Relaxed structures: P63/mmc AlTi4N3(0001) on I4/mmm MoSi2(110)

7 cells of AlTi4N3(0001) on 3 of MoSi2(110), with [1-540] along [001]; the film is strained by −0.6% and −0.8% in the plane and +0.5% along its normal. The learned potential PET-MAD placed the film on the substrate, for up to three pairs of terminations. DFT then relaxed up to 6 Å on each side of the interface, with the rest of the substrate held and the rest of the film rigid, and the same atoms of each slab alone.

The interface (7 Al, 18 Mo, 21 N, 36 Si and 28 Ti atoms), relaxed in r2SCAN+rVV10:
110
Lattice="-6.7666 3.9146 0 -0.0137 -7.8293 0 0 0 36" pbc="T T F"
Si -1.121 -7.18 6.508
Si -5.668 -4.551 6.511
Si -1.153 -4.551 6.511
Si -3.371 -3.265 6.508
Si -3.404 -0.636 6.511
Si -5.622 0.65 6.508
Mo -3.393 -5.867 6.593
Mo -5.644 -1.953 6.593
Mo -1.128 -1.953 6.593
Si -2.278 -6.518 8.737
Si -4.514 -5.224 8.737
Si -4.529 -2.603 8.737
Si -0.014 -2.603 8.737
Si -6.765 -1.309 8.737
Si -2.249 -1.309 8.737
Mo -6.779 -3.914 8.779
Mo -2.263 -3.914 8.779
Mo -4.514 0.001 8.779
Si -1.147 -4.561 11.003
Si -3.382 -3.268 11.003
Mo -5.648 -1.957 11.003
Mo -1.132 -1.957 11.003
Si -3.398 -0.646 11.003
Si -5.633 0.646 11.003
Si -1.117 0.646 11.003
Mo -3.383 1.957 11.003
Si -5.649 3.268 11.003
Si -0.009 -2.609 13.249
Si -2.249 -1.316 13.248
Si -2.28 -6.516 13.268
Si -4.514 -5.224 13.269
Mo -2.264 -3.915 13.253
Si -4.536 -2.607 13.268
Si -6.768 -1.315 13.265
Mo -4.521 -0.003 13.252
Mo 0 -0.003 13.255
Mo -3.397 -5.868 15.504
Si -3.395 -3.271 15.52
Mo -5.652 -1.961 15.525
Mo -1.124 -1.978 15.483
Si -3.41 -0.631 15.469
Si -5.642 0.646 15.541
Si -1.113 0.643 15.527
Si -5.637 3.255 15.548
Si -1.146 -4.579 15.551
Si -2.275 -1.297 17.552
Mo -2.33 -3.9 17.727
Mo -4.462 0.034 17.716
Mo -6.766 3.841 17.728
Si -2.21 -6.535 17.79
Si -0.086 -2.698 17.796
Si -4.548 -2.507 17.797
Si -6.766 -1.317 17.934
Si -4.497 2.588 17.901
Ti -2.238 -1.295 20.025
Ti -0.352 -6.836 20.119
Ti -1.233 -4.078 20.128
Ti -4.215 -3.59 20.077
Ti -5.19 -0.778 20.12
Ti -3.242 1.549 20.114
Ti -6.061 2.073 20.071
N -0.947 -2.396 21.229
N -3.862 -1.872 21.218
N -1.943 0.388 21.229
N -2.875 -4.632 21.263
N -5.826 -4.076 21.26
N -6.771 -1.29 21.344
N -4.832 0.919 21.261
Ti -2.581 -2.964 22.441
Ti -0.648 -0.739 22.438
Ti -3.528 -0.183 22.443
Ti -1.616 -5.779 22.469
Ti -4.511 -5.207 22.471
Ti -5.467 -2.409 22.466
Ti -6.445 0.397 22.47
N -0.325 -6.891 23.727
N -1.292 -4.088 23.727
N -4.187 -3.531 23.721
N -2.25 -1.295 23.719
N -5.149 -0.734 23.724
N -3.217 1.498 23.722
N -6.117 2.065 23.723
Ti -2.903 -4.65 24.972
Ti -5.805 -4.091 24.972
Ti -0.964 -2.413 24.972
Ti -3.866 -1.854 24.972
Ti -6.768 -1.295 24.972
Ti -1.927 0.383 24.972
Ti -4.829 0.942 24.972
N -1.613 -5.77 26.174
N -4.515 -5.21 26.174
N -2.576 -2.973 26.174
N -5.478 -2.414 26.174
N -0.637 -0.737 26.174
N -3.539 -0.177 26.174
N -6.441 0.382 26.174
Ti -0.325 -6.889 27.334
Ti -1.287 -4.093 27.334
Ti -4.189 -3.534 27.334
Ti -2.25 -1.297 27.334
Ti -5.152 -0.738 27.334
Ti -3.213 1.499 27.334
Ti -6.115 2.058 27.334
Al -2.891 -4.652 29.561
Al -5.793 -4.093 29.561
Al -0.952 -2.416 29.561
Al -3.854 -1.856 29.561
Al -6.756 -1.297 29.561
Al -1.915 0.381 29.561
Al -4.817 0.94 29.561

The strained slab of P63/mmc AlTi4N3(0001) alone (7 Al, 21 N and 28 Ti atoms), relaxed in r2SCAN+rVV10:
56
Lattice="-6.7666 3.9146 0 -0.0137 -7.8293 0 0 0 23.04" pbc="T T F"
Ti -0.332 -6.9 6.817
Ti -1.295 -4.104 6.817
Ti -4.197 -3.545 6.817
Ti -2.258 -1.308 6.817
Ti -5.16 -0.749 6.817
Ti -3.221 1.488 6.817
Ti -6.123 2.047 6.817
N -2.909 -4.663 7.939
N -5.811 -4.104 7.939
N -0.969 -2.426 7.939
N -3.872 -1.867 7.939
N -6.773 -1.307 7.939
N -1.932 0.37 7.939
N -4.834 0.929 7.939
Ti -1.62 -5.782 9.152
Ti -2.583 -2.986 9.152
Ti -5.485 -2.426 9.152
Ti -0.643 -0.749 9.152
Ti -3.545 -0.189 9.152
Ti -6.447 0.37 9.152
Ti -4.508 2.607 9.152
N -0.332 -6.899 10.422
N -1.295 -4.103 10.422
N -4.197 -3.544 10.422
N -2.258 -1.307 10.422
N -5.159 -0.748 10.422
N -3.22 1.489 10.422
N -6.122 2.048 10.422
Ti -2.909 -4.662 11.667
Ti -5.811 -4.103 11.667
Ti -0.97 -2.425 11.667
Ti -3.872 -1.866 11.667
Ti -6.774 -1.307 11.667
Ti -1.933 0.371 11.667
Ti -4.835 0.93 11.667
N -1.619 -5.782 12.869
N -2.582 -2.986 12.869
N -5.484 -2.426 12.869
N -0.643 -0.749 12.869
N -3.545 -0.19 12.869
N -6.447 0.37 12.869
N -4.508 2.607 12.869
Ti -0.331 -6.901 14.029
Ti -1.293 -4.105 14.029
Ti -4.195 -3.546 14.029
Ti -2.256 -1.309 14.029
Ti -5.158 -0.75 14.029
Ti -3.219 1.487 14.029
Ti -6.121 2.046 14.029
Al -2.897 -4.665 16.256
Al -5.799 -4.105 16.256
Al -0.958 -2.428 16.256
Al -3.86 -1.868 16.256
Al -6.762 -1.309 16.256
Al -1.921 0.369 16.256
Al -4.823 0.928 16.256
